Relaxed structures: Pnma CaTiO3(001) on F-43m AlP(110)

1 cell of CaTiO3(001) on 2 of AlP(110), with [100] along [001]; the film is strained by +1.4% and +0.4% in the plane and −0.5% along its normal. The learned potential PET-MAD placed the film on the substrate, for up to three pairs of terminations. DFT then relaxed up to 6 Å on each side of the interface, with the rest of the substrate held and the rest of the film rigid, and the same atoms of each slab alone.

The interface (20 Al, 14 Ca, 42 O, 20 P and 14 Ti atoms), relaxed in r2SCAN+rVV10:
110
Lattice="0 5.4636 0 -7.7267 0 0 0 0 50.4" pbc="T T F"
P -3.868 1.223 6.684
P -0.005 1.223 6.684
Al -5.799 2.326 7.292
Al -1.936 2.326 7.292
Al -3.864 0.003 8.706
Al -0.001 0.003 8.706
P -5.797 4.099 8.801
P -1.934 4.099 8.801
P -3.863 1.342 10.699
P 0 1.342 10.699
Al -5.794 2.717 10.738
Al -1.93 2.717 10.738
Al -3.863 0 12.646
Al 0 0 12.646
P -5.795 4.098 12.646
P -1.932 4.098 12.646
P -3.863 1.366 14.578
P 0 1.366 14.578
Al -5.795 2.732 14.578
Al -1.932 2.732 14.578
Al -3.863 0 16.509
Al 0 0 16.509
P -5.795 4.098 16.509
P -1.932 4.098 16.509
P -3.863 1.366 18.441
P 0 1.366 18.441
Al -5.795 2.732 18.441
Al -1.932 2.732 18.441
P -5.802 4.086 20.379
P -1.938 4.099 20.373
Al -3.875 5.459 20.371
Al -0.002 5.46 20.371
P -3.874 1.37 22.299
P -0.012 1.371 22.299
Al -5.806 2.736 22.332
Al -1.943 2.722 22.3
Al -3.852 5.378 24.143
Al -0.049 5.379 24.142
P -5.812 4.043 24.275
P -1.948 3.959 24.282
O -3.805 0.739 25.761
O -0.112 0.741 25.761
Ca -5.835 5.137 26.833
Ca -1.972 4.959 26.88
O -5.821 2.147 26.983
Ti -3.935 2.129 26.965
Ti -0.063 2.128 26.972
O -1.958 2.237 27.26
O -7.622 3.941 27.806
O -4.027 3.947 27.805
O -7.62 1.113 28.512
O -4.031 1.115 28.516
O -1.963 4.972 29.243
Ca -5.834 2.322 29.471
Ti -3.885 4.843 29.498
Ti -0.061 4.841 29.498
Ca -1.971 1.893 29.591
O -5.827 4.78 29.788
O -3.64 3.269 30.58
O -0.29 3.266 30.577
O -3.628 0.527 31.097
O -0.302 0.527 31.099
O -5.828 2.019 31.769
Ca -1.97 4.632 32.113
Ti -3.897 2.127 32.162
Ti -0.034 2.127 32.162
Ca -5.827 5.087 32.212
O -1.968 2.233 32.552
O -7.463 3.72 33.267
O -4.199 3.711 33.273
O -7.462 0.988 33.721
O -4.195 0.98 33.717
O -1.968 4.961 34.438
Ca -5.825 2.354 34.781
Ti -3.898 4.858 34.83
Ti -0.034 4.859 34.829
Ca -1.968 1.9 34.878
O -5.828 4.754 35.221
O -3.601 3.272 35.94
O -0.334 3.266 35.935
O -3.602 0.542 36.383
O -0.338 0.536 36.388
O -5.828 2.019 37.103
Ca -1.97 4.632 37.447
Ti -3.897 2.127 37.496
Ti -0.034 2.127 37.495
Ca -5.827 5.087 37.545
O -1.968 2.233 37.886
O -7.463 3.72 38.601
O -4.199 3.711 38.606
O -7.46 0.985 39.057
O -4.201 0.978 39.054
O -1.968 4.975 39.799
Ca -5.826 2.38 40.101
Ca -1.965 1.918 40.172
Ti -3.894 4.927 40.191
Ti -0.024 4.929 40.191
O -5.832 4.716 40.54
O -3.659 3.163 41.169
O -0.274 3.164 41.167
O -3.707 0.451 41.758
O -0.227 0.454 41.759
O -5.829 1.956 42.764
Ti -3.853 2.394 42.794
Ti -0.077 2.394 42.791
Ca -5.828 5.043 42.825
Ca -1.964 4.998 43.029
O -1.967 1.946 43.194
O -7.699 3.875 43.726
O -3.956 3.877 43.725

The strained slab of Pnma CaTiO3(001) alone (14 Ca, 42 O and 14 Ti atoms), relaxed in r2SCAN+rVV10:
70
Lattice="0 5.4636 0 -7.7267 0 0 0 0 32" pbc="T T F"
O -3.848 0.405 7.103
O -0.107 0.405 7.103
O -5.841 2.333 7.657
Ca -5.841 4.747 7.814
Ti -3.953 1.881 8.043
Ti -0.003 1.881 8.044
Ca -1.977 4.692 8.017
O -1.977 2.304 8.085
O -7.592 3.819 9.065
O -4.089 3.819 9.064
O -7.532 1.103 9.666
O -4.15 1.103 9.665
O -1.978 5.023 10.297
Ti -3.902 4.802 10.647
Ti -0.05 4.802 10.649
Ca -1.977 1.889 10.723
Ca -5.84 2.36 10.654
O -5.841 4.753 11.022
O -3.607 3.277 11.759
O -0.349 3.277 11.759
O -3.615 0.542 12.241
O -0.342 0.543 12.243
O -5.839 2.007 12.936
Ti -3.908 2.115 13.329
Ti -0.045 2.116 13.329
Ca -1.982 4.62 13.28
Ca -5.838 5.075 13.379
O -1.979 2.221 13.719
O -7.474 3.709 14.434
O -4.21 3.7 14.44
O -7.473 0.976 14.889
O -4.206 0.968 14.884
O -1.979 4.949 15.605
Ca -5.836 2.342 15.948
Ca -1.98 1.888 16.045
Ti -3.909 4.846 15.997
Ti -0.046 4.847 15.996
O -5.839 4.742 16.388
O -3.613 3.261 17.107
O -0.345 3.254 17.102
O -3.613 0.53 17.55
O -0.35 0.524 17.555
O -5.839 2.007 18.27
Ca -1.982 4.62 18.613
Ti -3.908 2.115 18.663
Ti -0.045 2.116 18.662
Ca -5.838 5.075 18.712
O -1.979 2.221 19.053
O -7.474 3.709 19.768
O -4.21 3.7 19.773
O -7.471 0.973 20.224
O -4.213 0.966 20.221
O -1.979 4.963 20.966
Ca -1.976 1.906 21.339
Ca -5.837 2.368 21.268
Ti -3.905 4.915 21.358
Ti -0.035 4.917 21.358
O -5.843 4.704 21.707
O -3.671 3.152 22.336
O -0.285 3.152 22.334
O -3.719 0.439 22.925
O -0.238 0.442 22.926
O -5.84 1.944 23.931
Ti -3.865 2.382 23.961
Ti -0.088 2.382 23.958
Ca -5.84 5.031 23.992
Ca -1.976 4.987 24.196
O -1.978 1.934 24.361
O -7.71 3.864 24.893
O -3.968 3.866 24.892
